Relaxed point defects in WC (P-6m2)

Each is one defect in a periodic cell, named by the atoms that it adds and removes. Nearby atoms may have rearranged, and its site needn't be the most stable one. Unless it was free, the lattice is the bulk crystal's, which may come from another functional.

Nb in place of one W atom (C32NbW31), relaxed in r2SCAN:
64
Lattice="-7.2811 2.5223 -5.6716 1.4562 7.5668 -5.6716 7.2811 -2.5223 -5.6716" pbc="T T T"
C 2.933 6.715 -15.571
C 1.456 4.208 -12.761
C 0 6.726 -12.759
C 2.914 6.726 -12.759
W 1.458 2.529 -11.343
W 0 5.047 -11.343
W 2.911 5.045 -11.343
W 5.818 5.043 -11.343
W -1.454 7.566 -11.343
C 0 1.705 -9.899
C 2.911 1.68 -9.925
C -1.457 4.208 -9.925
C 1.456 4.208 -9.926
C 4.365 4.201 -9.925
C 7.261 4.192 -9.9
C -2.909 6.723 -9.925
C 0 6.726 -9.927
C 2.914 6.726 -9.927
W 0.001 0 -8.506
W 2.915 -0.003 -8.506
W -1.455 2.525 -8.506
W 1.455 2.526 -8.506
W 4.367 2.521 -8.507
W 7.277 2.523 -8.507
W -2.914 5.044 -8.507
W -0.004 5.045 -8.508
W 2.916 5.044 -8.508
W 5.824 5.04 -8.507
W -4.365 7.567 -8.506
W -1.458 7.563 -8.508
C 4.369 -0.841 -7.088
C -2.908 1.679 -7.089
C 0.001 1.683 -7.088
C 2.913 1.682 -7.088
C 5.824 1.686 -7.09
C -4.371 4.203 -7.089
C -1.46 4.202 -7.09
C 1.456 4.205 -7.088
C 4.372 4.201 -7.09
C -2.916 6.724 -7.09
C -0.02 6.715 -7.114
C 2.933 6.715 -7.115
W 0.001 0 -5.672
W 2.912 0 -5.672
W 5.822 0.006 -5.672
W -4.362 2.521 -5.672
W -1.457 2.521 -5.672
W 1.456 2.522 -5.672
W 4.369 2.522 -5.672
W -2.915 5.043 -5.672
W -0.004 5.039 -5.672
W 2.917 5.039 -5.672
C 4.369 -0.841 -4.255
C -2.908 1.679 -4.254
C 0.001 1.683 -4.255
C 2.913 1.682 -4.255
C -1.46 4.202 -4.253
C 1.456 4.205 -4.255
W 0.001 0 -2.837
W 2.915 -0.003 -2.837
W -1.455 2.525 -2.837
W 1.455 2.526 -2.837
C 0 1.705 -1.444
Nb 0 0 0
